Relaxed crystal structures

TaWSb (P4/nmm), relaxed in r2SCAN:
{"group": "P4/nmm", "origin": 2, "cell": {"a": 3.327, "c": 11.142}, "sites": [["Ta", "2c", 0.25, 0.25, 0.2991], ["W", "2c", 0.25, 0.25, 0.57], ["Sb", "2c", 0.25, 0.25, 0.8574]]}

TaWSn (P4/nmm), relaxed in r2SCAN:
{"group": "P4/nmm", "origin": 2, "cell": {"a": 3.369, "c": 9.883}, "sites": [["Ta", "2c", 0.25, 0.25, 0.2709], ["W", "2c", 0.25, 0.25, 0.5769], ["Sn", "2c", 0.25, 0.25, 0.8919]]}

TiTaS (P4/nmm), relaxed in r2SCAN:
{"group": "P4/nmm", "origin": 2, "cell": {"a": 3.301, "c": 9.492}, "sites": [["Ti", "2c", 0.25, 0.25, 0.2338], ["Ta", "2c", 0.25, 0.25, 0.5812], ["S", "2c", 0.25, 0.25, 0.855]]}

ScTaS (P4/nmm), relaxed in r2SCAN:
{"group": "P4/nmm", "origin": 2, "cell": {"a": 3.602, "c": 8.432}, "sites": [["Sc", "2c", 0.25, 0.25, 0.1951], ["Ta", "2c", 0.25, 0.25, 0.5651], ["S", "2c", 0.25, 0.25, 0.8642]]}

ScTaN (P4/nmm), relaxed in r2SCAN:
{"group": "P4/nmm", "origin": 2, "cell": {"a": 3.298, "c": 7.832}, "sites": [["Sc", "2c", 0.25, 0.25, 0.1361], ["Ta", "2c", 0.25, 0.25, 0.5933], ["N", "2c", 0.25, 0.25, 0.8577]]}

ZrTaS (P4/nmm), relaxed in r2SCAN:
{"group": "P4/nmm", "origin": 2, "cell": {"a": 3.496, "c": 9.037}, "sites": [["Zr", "2c", 0.25, 0.25, 0.2147], ["Ta", "2c", 0.25, 0.25, 0.5775], ["S", "2c", 0.25, 0.25, 0.8708]]}

TaNbS (P4/nmm), relaxed in r2SCAN:
{"group": "P4/nmm", "origin": 2, "cell": {"a": 3.328, "c": 9.586}, "sites": [["Ta", "2c", 0.25, 0.25, 0.2434], ["Nb", "2c", 0.25, 0.25, 0.5793], ["S", "2c", 0.25, 0.25, 0.859]]}

TaMoS (P4/nmm), relaxed in r2SCAN:
{"group": "P4/nmm", "origin": 2, "cell": {"a": 3.222, "c": 10.162}, "sites": [["Mo", "2c", 0.25, 0.25, 0.2556], ["Ta", "2c", 0.25, 0.25, 0.5813], ["S", "2c", 0.25, 0.25, 0.8478]]}

TaNbS (P4/mmm), relaxed in r2SCAN:
{"group": "P4/mmm", "cell": {"a": 3.328, "c": 18.97}, "sites": [["Ta", "1a", 0, 0, 0], ["Ta", "2h", 0.5, 0.5, 0.0851], ["Nb", "2g", 0, 0, 0.177], ["S", "2h", 0.5, 0.5, 0.2263], ["S", "2g", 0, 0, 0.3614], ["Nb", "2h", 0.5, 0.5, 0.4122], ["Ta", "1b", 0, 0, 0.5]]}

TaNbS (P4/nmm), relaxed in r2SCAN:
{"group": "P4/nmm", "origin": 2, "cell": {"a": 3.345, "c": 18.344}, "sites": [["Ta", "2c", 0.25, 0.25, 0.5453], ["Ta", "2c", 0.25, 0.25, 0.3676], ["Nb", "2c", 0.25, 0.25, 0.7276], ["S", "2c", 0.25, 0.25, 0.2211], ["S", "2c", 0.25, 0.25, 0.9066], ["Nb", "2c", 0.25, 0.25, 0.0491]]}

TiTaS (Pmmn), relaxed in r2SCAN:
{"group": "Pmmn", "origin": 2, "cell": {"a": 3.331, "b": 3.29, "c": 17.486}, "sites": [["Ta", "2a", 0.25, 0.25, 0.5476], ["Ta", "2a", 0.25, 0.25, 0.3609], ["Ti", "2a", 0.25, 0.25, 0.7384], ["S", "2a", 0.25, 0.25, 0.2123], ["Ti", "2b", 0.25, 0.75, 0.103], ["S", "2b", 0.25, 0.75, 0.9432]]}

TiTaS (Pmm2), relaxed in r2SCAN:
{"group": "Pmm2", "cell": {"a": 3.3, "b": 3.252, "c": 36.083}, "sites": [["S", "1a", 0, 0, 0], ["Ti", "1d", 0.5, 0.5, 0.0214], ["Ta", "1a", 0, 0, 0.0717], ["Ta", "1d", 0.5, 0.5, 0.1157], ["Ta", "1a", 0, 0, 0.1619], ["Ta", "1d", 0.5, 0.5, 0.2086], ["Ta", "1a", 0, 0, 0.2542], ["Ta", "1d", 0.5, 0.5, 0.3008], ["Ta", "1a", 0, 0, 0.3473], ["Ta", "1d", 0.5, 0.5, 0.3916], ["Ti", "1a", 0, 0, 0.44], ["S", "1d", 0.5, 0.5, 0.4642], ["Ti", "1c", 0.5, 0, 0.5162], ["S", "1b", 0, 0.5, 0.5417], ["Ti", "1a", 0, 0, 0.5938], ["S", "1d", 0.5, 0.5, 0.6195], ["Ti", "1c", 0.5, 0, 0.6716], ["S", "1b", 0, 0.5, 0.6973], ["Ti", "1a", 0, 0, 0.7493], ["S", "1d", 0.5, 0.5, 0.7751], ["Ti", "1c", 0.5, 0, 0.8273], ["S", "1b", 0, 0.5, 0.8528], ["Ti", "1a", 0, 0, 0.9045], ["S", "1d", 0.5, 0.5, 0.9308]]}

ScTaN (P4/nmm), relaxed in HSEsol:
{"group": "P4/nmm", "origin": 2, "cell": {"a": 3.218, "c": 23.431}, "sites": [["Ta", "2c", 0.25, 0.25, 0.5366], ["Ta", "2c", 0.25, 0.25, 0.3923], ["Ta", "2c", 0.25, 0.25, 0.674], ["N", "2c", 0.25, 0.25, 0.7624], ["N", "2c", 0.25, 0.25, 0.1421], ["N", "2c", 0.25, 0.25, 0.9527], ["Sc", "2c", 0.25, 0.25, 0.232], ["Sc", "2c", 0.25, 0.25, 0.8607], ["Sc", "2c", 0.25, 0.25, 0.0465]]}

ScTaN (P4/nmm), relaxed in r2SCAN:
{"group": "P4/nmm", "origin": 2, "cell": {"a": 3.234, "c": 31.577}, "sites": [["Ta", "2c", 0.25, 0.25, 0.5268], ["Ta", "2c", 0.25, 0.25, 0.4188], ["Ta", "2c", 0.25, 0.25, 0.6351], ["Ta", "2c", 0.25, 0.25, 0.3149], ["N", "2c", 0.25, 0.25, 0.249], ["N", "2c", 0.25, 0.25, 0.8227], ["N", "2c", 0.25, 0.25, 0.1062], ["N", "2c", 0.25, 0.25, 0.9646], ["Sc", "2c", 0.25, 0.25, 0.7554], ["Sc", "2c", 0.25, 0.25, 0.1749], ["Sc", "2c", 0.25, 0.25, 0.8949], ["Sc", "2c", 0.25, 0.25, 0.035]]}

ScTaN (P63mc), relaxed in r2SCAN:
{"group": "P6_3mc", "cell": {"a": 3.096, "c": 10.243}, "sites": [["Sc", "2a", 0, 0, 0], ["N", "2b", "1/3", "2/3", 0.1247], ["Ta", "2b", "1/3", "2/3", 0.7464]]}

ScTaN (P4/nmm), relaxed in r2SCAN:
{"group": "P4/nmm", "origin": 2, "cell": {"a": 3.228, "c": 47.371}, "sites": [["Ta", "2c", 0.25, 0.25, 0.5181], ["Ta", "2c", 0.25, 0.25, 0.4461], ["Ta", "2c", 0.25, 0.25, 0.5897], ["Ta", "2c", 0.25, 0.25, 0.3738], ["Ta", "2c", 0.25, 0.25, 0.6621], ["Ta", "2c", 0.25, 0.25, 0.3045], ["N", "2c", 0.25, 0.25, 0.2605], ["N", "2c", 0.25, 0.25, 0.7874], ["N", "2c", 0.25, 0.25, 0.1652], ["N", "2c", 0.25, 0.25, 0.8821], ["N", "2c", 0.25, 0.25, 0.0707], ["N", "2c", 0.25, 0.25, 0.9764], ["Sc", "2c", 0.25, 0.25, 0.7425], ["Sc", "2c", 0.25, 0.25, 0.2109], ["Sc", "2c", 0.25, 0.25, 0.8358], ["Sc", "2c", 0.25, 0.25, 0.1174], ["Sc", "2c", 0.25, 0.25, 0.9295], ["Sc", "2c", 0.25, 0.25, 0.0235]]}
